Relaxed structures from a DFT study of the aqueous oxidation of the Si-Si bond of SiH(OH)2-SiH3 (a cluster model of silicon) by H2O2; 3 further explicit waters, multistep oxidation

They can include metastable forms and fragments. Learned potentials proposed many of the starting structures.

The reactants' complex (14 H, 7 O and 2 Si atoms, singlet), relaxed in B3LYP-D4 in a continuum of water:
23
pbc="F F F"
O -0.261 1.518 0.953
Si -1.503 1.471 -0.143
O -2.343 0.054 -0.041
Si -0.684 1.812 -2.326
O 2.7 -0.168 1.383
O 2.158 0.514 0.234
O 0.264 -0.757 2.491
O -0.719 -2.11 0.319
O 1.465 -1.571 -1.251
H 0.641 1.225 0.657
H -2.469 2.52 0.259
H -1.826 -0.79 -0.002
H 0.153 3.039 -2.405
H 0.138 0.657 -2.777
H -1.822 1.964 -3.275
H 1.885 -0.425 1.888
H 1.933 -0.244 -0.389
H -0.134 0.101 2.229
H 0.09 -0.862 3.439
H -0.391 -1.817 1.203
H -1.079 -3.002 0.442
H 1.153 -1.284 -2.123
H 0.651 -1.846 -0.764

The products' complex (14 H, 7 O and 2 Si atoms, singlet), relaxed in B3LYP-D4 in a continuum of water:
23
pbc="F F F"
O 0.079 -0.719 1.702
Si -0.539 0.805 1.713
O 0.489 1.864 1.017
Si -2.869 0.765 -0.438
O -1.976 0.73 0.943
O 2.696 -0.954 1.25
O 0.438 -0.579 -2.381
O -0.539 -2.297 -0.494
O 2.146 0.786 -0.812
H 1.071 -0.828 1.649
H -0.81 1.276 3.08
H 1.107 1.549 0.305
H -3.397 -0.592 -0.713
H -3.995 1.708 -0.249
H -2.032 1.209 -1.58
H -1.487 -2.492 -0.525
H 3.278 -0.541 1.906
H 1.557 0.306 -1.458
H -0.277 0.014 -2.66
H 0.016 -1.206 -1.74
H -0.404 -1.786 0.338
H 2.766 1.311 -1.34
H 2.681 -0.329 0.486

An intermediate (14 H, 7 O and 2 Si atoms, singlet), relaxed in B3LYP-D4 in a continuum of water:
23
pbc="F F F"
O 0.814 0.028 0.939
Si -1.027 -0.45 0.342
O -0.616 0.226 -1.155
Si -1.786 0.93 2.098
O -2.805 -1.842 -1.098
O -2.712 -0.84 -0.034
O 2.642 -1.528 -0.175
O 1.593 2.545 0.484
O 1.591 -0.678 -2.531
H 1.539 -0.568 0.578
H -0.573 -1.846 0.532
H -1.365 0.289 -1.768
H -1.018 2.206 2.134
H -1.56 0.243 3.401
H -3.231 1.274 2.018
H -3.073 -2.636 -0.603
H 1.109 0.967 0.764
H 1.294 -1.382 -3.128
H 3.548 -1.202 -0.063
H 0.96 3.139 0.92
H 1.519 2.761 -0.459
H 0.769 -0.348 -2.093
H 2.387 -1.289 -1.104

An intermediate (14 H, 7 O and 2 Si atoms, singlet), relaxed in B3LYP-D4 in a continuum of water:
23
pbc="F F F"
O -0.408 1.829 0.214
Si 0.504 0.405 0.764
O -0.94 -0.543 0.858
Si 1.267 1.477 2.738
O 1.649 -2.068 0.358
O 1.539 -0.982 1.347
O -1.537 1.47 -2.187
O -1.899 -0.956 -1.476
O 0.189 -2.34 -2.051
H -1.066 2.173 0.838
H 1.193 0.378 -0.555
H -0.8 -1.404 1.282
H 1.72 0.593 3.849
H 0.201 2.361 3.298
H 2.417 2.373 2.413
H 2.582 -2 0.09
H 0.712 -2.189 -1.228
H -2.342 2.004 -2.271
H -1.832 -0.01 -1.885
H -1.112 -1.508 -1.834
H -1.635 -0.811 -0.491
H 0.731 -1.973 -2.767
H -1.133 1.721 -1.304
